Relaxed structures: amorphous Ti71Bi29 oxide

A learned potential made each cell by melting and quenching, and DFT then relaxed it at 0 K.

A cell of the glass, with its volume free (Bi10O65Ti25), relaxed in r2SCAN+rVV10:
100
Lattice="10.8029 0 0 0 10.8029 0 0 0 10.8029" pbc="T T T"
Ti 7.983 2.225 0.022
Bi 4.165 7.308 0.224
Ti 7.14 5.399 0.359
O 10.546 7.791 0.374
Ti 0.486 1.451 0.457
O 0.057 10.514 0.616
O 6.208 2.588 0.699
Ti 8.417 8.015 0.749
Bi 3.011 3.677 0.776
Bi 10.388 4.801 0.804
O 2.252 8.356 0.763
O 3.582 0.663 0.878
O 9.829 2.531 0.93
O 7.999 0.625 0.968
O 8.625 6.351 1.427
Bi 5.907 10.419 1.421
O 6.878 8.462 1.697
Ti 0.343 8.925 1.762
O 1.476 1.867 2.124
O 1.408 4.443 2.065
O 4.443 4.519 2.156
O 6.915 4.795 2.192
O 9.432 9.081 2.337
Ti 5.859 3.126 2.361
Ti 3.03 0.645 2.538
O 3.813 7.06 2.627
O 1.684 10.096 2.637
O 4.186 9.824 2.822
O 9.932 4.117 2.929
Bi 8.836 0.716 2.999
O 4.58 1.904 3.008
O 7.503 2.499 3.071
Ti 2.87 8.578 3.101
O 0.958 7.78 3.22
Ti 8.269 4.262 3.497
Ti 0.955 3.358 3.567
O 6.997 10.522 3.622
Ti 4.496 5.67 3.734
Bi 7.599 7.904 4.004
O 2.669 3.382 4.241
O 8.195 5.82 4.418
O 5.498 3.972 4.526
O 5.773 6.672 4.475
O 3.153 0.826 4.75
O 10.776 2.158 4.792
O 2.675 8.834 4.919
Ti 4.385 2.355 4.993
Ti 0.601 8.232 5.019
O 0.665 4.593 5.056
O 3.266 5.82 5.083
O 8.405 3.469 5.284
O 8.658 0.393 5.378
O 0.526 10.084 5.394
O 9.749 7.719 5.451
Ti 6.89 10.646 5.603
O 6.753 8.85 5.835
O 5.716 1.385 5.883
Ti 2.391 4.37 5.937
Ti 10.099 3.59 6.038
Ti 2.368 10.573 5.971
Bi 6.909 5.047 6.136
Ti 10.227 0.58 6.298
O 3.632 3.097 6.466
O 1.195 7.358 6.514
O 9.479 5.163 6.932
Bi 3.557 7.482 6.889
O 1.338 0.931 7.18
Ti 10.156 6.808 7.193
O 3.45 9.936 7.223
O 9.902 2.211 7.286
O 1.118 3.744 7.39
O 6.918 10.727 7.52
O 2.999 5.437 7.551
O 5.451 6.28 7.731
O 9.695 10.323 7.656
O 6.003 3.558 7.751
Ti 6.141 1.569 7.97
O 8.832 7.608 7.985
Ti 0.703 2.166 8.46
Bi 6.99 8.543 8.49
Ti 4.835 4.7 8.565
O 0.512 6.356 8.811
O 4.772 1.142 8.926
Ti 1.793 4.875 8.962
O 3.048 7.777 9.11
O 0.759 9.215 9.145
O 7.509 1.819 9.198
O 3.347 3.793 9.275
Ti 9.999 10.189 9.433
Bi 3.324 10.478 9.54
O 10.16 1.253 9.575
O 1.79 1.427 9.887
O 0.696 3.615 9.883
Ti 1.282 7.687 9.956
O 8.453 9.357 10.035
O 5.475 5.116 10.261
O 7.302 7.055 10.271
O 5.101 9.272 10.399
O 8.276 4.206 10.519
O 2.264 5.718 10.627

A cell of the glass, with its volume free (Bi10O65Ti25), relaxed in r2SCAN+rVV10:
100
Lattice="10.7276 0 0 0 10.7276 0 0 0 10.7276" pbc="T T T"
O 2.444 5.887 0.237
O 3.095 9.678 0.543
Ti 10.585 7.013 0.562
Bi 7.349 5.391 0.841
Bi 1.39 3.799 0.857
Bi 6.994 0.758 0.961
O 3.734 3.943 1.001
Ti 4.871 8.853 1.11
O 8.346 9.647 1.104
O 8.282 3.221 1.169
Ti 3.975 5.912 1.18
O 0.232 8.746 1.179
O 6.68 7.809 1.26
O 2.845 1.648 1.425
O 0.462 5.818 1.837
O 4.929 10.315 2.199
Ti 2.728 0.053 2.25
O 4.344 7.51 2.273
O 5.656 4.934 2.408
O 9.3 7.138 2.381
Bi 4.515 2.653 2.501
O 0.89 0.164 2.607
Ti 7.977 8.364 2.552
O 10.563 3.655 2.82
Ti 0.389 9.159 2.909
O 8.54 1.239 3.03
O 2.896 5.745 3.015
O 2.321 8.983 2.988
Ti 8.949 3.103 3.227
O 8.524 4.976 3.416
Ti 10.319 5.675 3.476
O 6.848 9.505 3.617
Ti 2.991 7.455 3.74
O 9.362 9.379 3.685
O 3.612 0.522 3.919
O 3.11 3.221 3.917
Ti 6.522 5.083 3.971
O 7.129 7.007 4.006
O 0.774 7.493 4.058
O 6.857 3.303 4.221
Ti 8.158 10.727 4.258
Ti 5.136 10.187 4.357
O 4.399 8.422 4.667
Ti 2.686 4.807 4.811
O 0.796 4.927 4.821
O 6.394 0.823 4.861
O 4.805 5.21 4.879
O 9.347 2.951 5.109
O 9.615 6.638 5.412
O 2.679 6.72 5.522
Ti 7.891 7.053 5.643
O 8.816 0.401 5.909
Bi 3.57 1.8 6.032
Ti 0.729 7.402 6.012
Bi 7.375 2.375 6.197
O 7.139 5.383 6.184
O 4.63 10.207 6.216
O 1.452 1.105 6.329
O 2.76 3.908 6.408
O 2.079 8.915 6.441
Bi 0.285 3.215 6.475
O 7.742 8.627 6.501
Ti 5.319 5.116 6.623
Ti 3.925 8.488 6.561
O 10.438 8.889 6.69
O 5.428 3.287 6.854
O 5.157 7.124 7.005
Ti 0.897 10.292 7.218
O 0.657 6.112 7.444
Ti 8.485 10.034 7.42
O 6.878 0.186 7.856
O 10.124 0.406 8.055
O 9.512 3.534 8.113
O 3.941 1.315 8.191
O 4.623 5.156 8.35
Bi 9.149 5.68 8.466
O 2.971 7.126 8.461
O 4.21 9.229 8.522
Ti 5.268 0.148 8.78
O 1.609 10.108 8.931
Ti 4.954 6.862 8.999
Ti 1.684 5.859 9.062
O 6.715 7.399 9.119
O 8.813 9.331 9.179
O 2.113 4.033 9.253
Bi 4.232 3.267 9.43
O 7.816 4.445 9.653
Ti 2.633 8.72 9.682
O 1.034 7.642 9.865
O 10.672 5.347 10.023
O 8.371 1.228 10.052
O 5.56 1.439 10.126
Ti 9.006 2.931 10.114
Bi 10.339 0.034 10.211
Ti 7.587 8.505 10.283
O 6.063 9.745 10.422
O 10.689 2.358 10.493
O 8.88 7.055 10.525
O 4.165 7.629 10.54
O 5.377 5.569 10.617

A cell of the glass, with its volume free (Bi10O65Ti25), relaxed in r2SCAN+rVV10:
100
Lattice="10.8996 0 0 0 10.8996 0 0 0 10.8996" pbc="T T T"
Bi 9.682 10.898 0.261
O 10.448 8.847 0.41
Bi 9.797 4.343 0.641
O 3.291 9.753 0.658
Ti 1.414 9.36 0.761
O 1.242 5.238 0.894
Bi 4.552 0.568 1.046
O 1.772 2.037 0.966
Ti 4.833 5.727 1.012
Bi 6.948 8.298 1.146
O 7.653 3.281 1.297
O 9.145 6.461 1.336
Ti 2.289 3.81 1.362
O 3.413 6.854 1.433
O 4.015 4.14 1.545
Ti 10.159 7.768 1.974
O 1.185 7.939 2.048
O 0.95 10.621 1.978
O 5.887 10.031 2.156
O 5.964 5.97 2.357
O 8.973 9.161 2.52
Ti 1.176 1.391 2.713
O 10.338 1.802 2.753
O 3.399 1.015 2.861
Ti 2.798 7.382 3.033
O 1.792 3.435 3.117
O 4.09 8.586 3.619
O 6.882 8.034 3.664
O 3.237 5.829 3.889
O 9.936 7.3 3.872
Bi 7.331 5.612 4.023
Ti 5.619 9.427 3.96
Bi 8.708 1.916 4.205
Ti 8.585 8.723 4.314
O 9.246 4.005 4.428
O 1.559 1.052 4.524
Ti 3.533 1.293 4.666
Ti 2.339 4.423 4.672
O 0.818 5.553 4.7
O 1.754 7.995 4.657
O 7.626 10.281 4.688
O 5.176 0.328 4.821
O 3.778 3.059 5.015
O 6.127 4.349 5.241
Ti 0.22 7.449 5.369
Ti 10.51 4.471 5.713
O 9.909 8.991 5.703
O 10.047 1.318 5.791
O 7.946 7.242 5.799
O 1.035 3.314 5.852
O 5.556 8.945 5.945
Ti 6.612 0.127 6.167
Ti 0.881 1.321 6.329
O 7.442 1.633 6.299
Bi 3.53 7.447 6.315
O 2.862 0.735 6.442
O 3.247 5.178 6.424
Ti 4.862 4.235 6.525
O 10.556 6.207 6.663
O 5.561 6.344 6.884
Ti 6.691 7.844 6.916
O 9.384 4.161 7.171
O 1.573 7.858 7.265
O 0.515 10.478 7.303
O 7.623 9.747 7.415
Ti 9.663 9.762 7.501
O 4.159 2.671 7.601
O 5.612 0.317 7.785
Ti 3.85 0.745 7.985
O 0.793 1.985 8.113
O 5.563 4.401 8.347
Bi 9.112 6.009 8.326
Bi 9.184 2.334 8.397
O 3.103 9.894 8.431
O 4.109 7.512 8.546
O 10.271 8.483 8.486
Ti 1.361 9.183 8.455
O 6.942 7.392 8.735
O 9.169 0.013 8.961
Ti 5.484 6.217 9.028
Ti 7.056 10.736 9.207
Ti 4.037 3.396 9.357
O 3.238 1.396 9.59
O 7.283 1.561 9.68
O 8.428 4.058 9.678
Bi 1.767 5.897 9.733
O 10.527 5.495 9.796
Ti 1.287 1.807 9.893
O 2.185 3.606 9.956
O 3.969 5.299 9.995
Ti 4.029 8.834 9.957
O 5.331 10.133 9.993
O 1.971 8.246 10.066
O 0.905 10.773 10.171
O 10.422 2.32 10.365
O 5.163 2.752 10.568
Ti 6.903 3.488 10.647
O 6.345 5.315 10.665
O 7.724 9.836 10.71
O 5.202 7.571 10.779

A cell of the glass, with its volume free (Bi10O63Ti24), relaxed in r2SCAN+rVV10:
97
Lattice="10.8408 0 0 0 10.8408 0 0 0 10.8408" pbc="T T T"
Ti 5.386 1.649 0.127
Ti 4.034 4.301 0.151
O 8.478 8.914 0.401
O 7.596 5.322 0.72
O 6.078 7.878 0.659
O 3.77 2.464 0.775
O 0.301 7.289 0.796
Bi 10.489 9.548 1.021
O 2.738 4.899 1.277
Ti 5.882 9.712 1.285
Ti 6.078 6.058 1.542
Bi 2.85 7.683 1.65
O 5.494 0.883 1.812
O 5.282 4.374 1.825
O 4.103 9.53 1.815
O 1.207 1.947 1.869
Bi 0.579 4.084 1.984
O 9.433 0.325 2.284
O 4.332 6.49 2.652
O 6.99 9.687 2.671
Bi 3.518 0.973 2.763
O 1.174 10.294 2.785
O 9.824 8.727 2.943
O 9.977 2.719 3.111
Ti 3.857 4.507 3.128
Ti 0.163 1.168 3.199
O 6.729 6.531 3.245
O 1.651 7.616 3.484
O 2.051 4.332 3.585
Ti 8.502 10.187 3.566
O 4.405 2.828 3.789
Bi 8.95 6.892 3.828
O 10.369 5.034 3.859
O 7.434 3.21 4.059
Ti 0.769 9.167 4.223
Ti 5.3 6.779 4.45
O 4.32 8.272 4.491
Ti 9.118 3.564 4.564
O 4.478 0.341 4.692
O 1.252 1.736 4.705
O 10.175 10.56 4.694
O 4.309 5.273 4.821
O 7.977 8.612 4.84
O 7.775 0.493 4.941
Bi 1.272 5.871 5.121
Bi 6.009 2.21 5.212
O 2.072 9.769 5.308
O 10.606 7.727 5.374
Ti 4 9.689 5.53
O 8.564 5.043 5.643
O 9.697 2.348 5.827
O 6.315 6.768 6.053
Ti 9.1 0.448 6.275
Ti 0.833 2.152 6.393
O 5.76 9.436 6.4
Ti 7.313 8.444 6.51
O 0.893 4.021 6.692
O 6.074 4.13 6.819
O 2.732 6.722 6.753
Ti 7.438 5.384 7.041
O 0.03 0.467 7.063
O 8.49 7.075 7.179
O 8.898 9.532 7.166
Bi 3.924 4.775 7.283
Ti 10.2 7.894 7.253
O 2.299 1.54 7.449
O 3.404 9.686 7.425
O 1.079 8.67 7.644
O 8.107 1.268 7.678
Ti 1.597 10.459 7.712
O 0.036 6.243 7.769
Ti 10.524 4.439 8.236
Ti 2.989 7.824 8.186
O 8.688 4.332 8.272
O 4.534 6.573 8.28
Bi 5.343 10.363 8.521
O 10.78 2.563 8.612
O 6.936 8.594 8.755
O 6.871 5.815 8.967
Ti 9.178 1.72 9.09
O 3.273 4.013 9.326
O 9.95 8.108 9.275
O 4.402 8.654 9.468
Ti 8.529 9.283 9.547
O 1.586 10.632 9.458
O 4.198 1.091 9.623
O 2.12 7.138 9.638
Ti 5.71 7.239 9.626
Bi 2.191 1.935 9.718
O 9.428 0.077 9.791
Ti 0.366 6.782 9.935
O 0.095 4.942 9.962
Ti 7.486 4.325 10.058
O 5.909 3.349 10.282
O 8.473 2.771 10.369
O 6.328 10.766 10.551
O 4.878 5.961 10.776

A cell of the glass, with its volume free (Bi10O65Ti25), relaxed in r2SCAN+rVV10:
100
Lattice="10.8651 0 0 0 10.8651 0 0 0 10.8651" pbc="T T T"
O 6.112 2.272 0.072
O 1.085 0.152 0.163
O 2.472 3.573 0.262
O 4.039 1.105 0.398
Ti 4.214 3.376 0.464
Bi 8.034 3.387 0.499
O 9.825 5.963 0.845
O 4.687 5.192 0.873
O 5.766 7.671 0.876
O 0.145 8.273 0.865
Ti 6.221 6.022 1.432
O 6.335 10.29 1.366
O 9.645 10.679 1.445
Bi 0.539 3.95 1.48
O 9.672 2.489 1.733
Ti 5.525 1.118 1.819
Ti 0.591 0.481 1.923
Ti 8.037 9.694 1.904
O 1.474 2.051 2.132
O 7.38 4.625 2.119
O 3.21 7.604 2.098
O 7.179 1.924 2.25
O 4.597 2.78 2.243
O 8.152 7.918 2.313
Ti 9.945 7.147 2.369
O 1.781 10.254 2.693
Ti 1.579 8.368 2.939
O 0.866 6.419 3.022
Ti 8.81 1.382 3.116
O 5.798 6.29 3.347
O 4.989 0.509 3.485
O 10.635 8.622 3.461
O 8.109 10.554 3.503
O 9.333 6.128 3.706
O 10.536 1.021 3.843
Bi 3.003 1.908 3.757
Ti 4.189 7.472 3.774
Bi 6.59 3.704 4.032
O 0.017 3.913 4.141
O 3.142 4.04 4.068
O 5.243 8.804 4.138
O 2.54 8.26 4.409
O 8.502 2.529 4.5
Ti 0.233 5.61 4.622
Bi 7.521 7.286 4.559
Ti 4.969 10.444 5.248
Ti 10.431 2.425 5.284
O 7.568 5.201 5.37
O 4.162 6.48 5.498
O 1.411 2.15 5.589
Bi 10.774 10.024 5.562
Ti 3.277 4.695 5.684
O 1.631 5.471 5.825
O 3.875 0.993 5.852
O 5.253 4.066 5.887
O 6.526 10.644 5.967
O 9.962 6.188 6.111
O 9.927 1.017 6.511
O 9.21 8.798 6.511
O 6.489 7.808 6.608
O 4.131 9.197 6.65
O 9.816 3.6 6.735
Ti 8.603 4.979 6.847
O 0.889 8.23 6.857
O 1.721 10.679 6.871
Ti 2.46 1.507 7.035
Ti 4.71 7.355 7.034
O 3.273 3.463 7.144
Ti 10.301 7.34 7.589
Ti 2.405 8.996 7.597
Bi 7.458 9.533 7.576
Ti 5.317 3.783 7.669
O 5.961 2.061 7.87
O 7.26 4.355 8.037
O 8.467 6.534 8.038
O 5.203 5.754 8.115
O 3.242 7.387 8.153
O 1.135 2.207 8.314
Bi 9.896 2.028 8.519
O 0.152 6.019 8.664
O 3.461 0.812 8.77
Ti 6.88 6.165 8.915
Bi 1.671 4.268 9.097
O 6.252 7.976 9.182
O 9.775 10.863 9.23
O 10.153 8.246 9.315
O 2.02 9.382 9.304
Ti 5.217 1.469 9.39
O 4.471 3.396 9.446
O 6.127 10.714 9.45
O 10.769 3.638 10.244
Ti 2.82 10.763 10.291
Ti 0.006 6.82 10.473
Ti 9.974 9.71 10.523
O 7.131 5.599 10.596
Ti 6.065 9.263 10.582
O 4.131 9.432 10.734
O 1.633 6.119 10.823
Bi 3.606 7.193 10.812
O 8.16 9.268 10.818

A cell of the glass, with its volume free (Bi10O63Ti24), relaxed in r2SCAN+rVV10:
97
Lattice="10.7428 0 0 0 10.7428 0 0 0 10.7428" pbc="T T T"
Ti 1.324 8.084 0.02
O 10.146 1.09 0.215
Bi 7.317 7.906 0.186
O 1.271 10.039 0.574
O 7.945 10.212 0.672
O 6.017 3.971 0.793
O 8.757 3.577 0.903
Ti 2.656 1.007 0.967
O 3.684 2.443 1.07
O 3.528 5.361 1.189
O 5.642 8.494 1.437
Ti 4.272 7.316 1.594
O 6.076 1.768 1.701
O 1.003 7.511 1.696
O 3.844 10.596 1.915
Bi 10.44 10.684 2.02
Ti 7.496 3.084 2.052
O 1.358 1.336 2.226
O 7.882 7.079 2.333
Bi 6.534 10.56 2.383
O 5.414 6.136 2.648
O 8.304 1.473 2.854
Bi 4.381 4.156 2.856
O 3.357 8.093 3.037
O 7.361 4.32 3.344
O 1.905 3.502 3.424
Ti 1.124 7.872 3.536
Ti 3.332 9.943 3.477
Ti 7.084 6.233 3.601
O 1.472 9.68 3.723
O 3.114 5.514 3.938
O 10.171 7.884 4.128
Ti 1.531 1.921 4.19
O 10.521 1.321 4.346
O 7.723 10.127 4.344
O 3.084 0.936 4.543
O 5.798 1.994 4.498
O 4.832 9.92 4.602
Ti 8.717 1.096 4.727
O 6.184 7.583 4.748
O 10.641 5.023 4.846
Ti 1.699 4.716 4.913
O 5.586 4.962 5.141
O 1.497 6.958 5.116
O 8.347 6.32 5.447
Ti 6.53 9.261 5.404
Ti 4.783 1.035 5.636
O 8.127 2.514 5.593
Bi 4.104 6.598 5.582
Ti 10.213 6.682 5.586
O 1.556 2.908 5.794
Ti 6.406 3.452 5.793
O 9.22 0.131 6.321
O 2.77 4.991 6.517
O 6.082 0.022 6.586
O 5.073 2.632 6.737
O 7.41 8.52 6.84
Ti 7.23 6.414 7.015
Bi 2.307 9.464 7.021
Bi 10.436 2.789 7.145
O 7.295 4.472 7.207
O 3.671 0.524 7.297
O 0.149 5.924 7.312
O 10.005 8.186 7.274
O 5.448 6.565 7.536
Ti 8.85 9.632 7.496
O 4.354 8.958 7.615
O 2.717 7.345 7.706
O 0.929 1.125 7.816
Bi 3.028 2.502 8.064
Ti 1.887 5.678 8.108
Ti 5.467 10.266 8.442
O 1.121 3.858 8.582
O 8.098 6.668 8.565
O 7.41 10.414 8.716
Ti 10.06 6.887 8.894
Ti 4.371 7.418 8.892
O 9.752 10.498 8.932
O 1.645 9.47 9.005
O 9.387 2.656 9.135
O 3.504 5.528 9.142
Ti 0.718 0.24 9.496
O 4.707 3.293 9.467
Bi 7.737 4.176 9.499
O 5.707 8.715 9.475
O 1.11 6.541 9.631
O 9.645 5.244 9.835
O 4.781 0.552 9.863
Ti 8.417 0.653 10
O 2.031 1.54 10.028
O 7.116 1.955 10.015
O 10.123 8.16 10.177
O 5.561 6.435 10.379
Ti 4.592 4.904 10.52
Bi 0.023 3.579 10.64
Ti 5.346 2.08 10.72
O 3.255 7.834 10.705
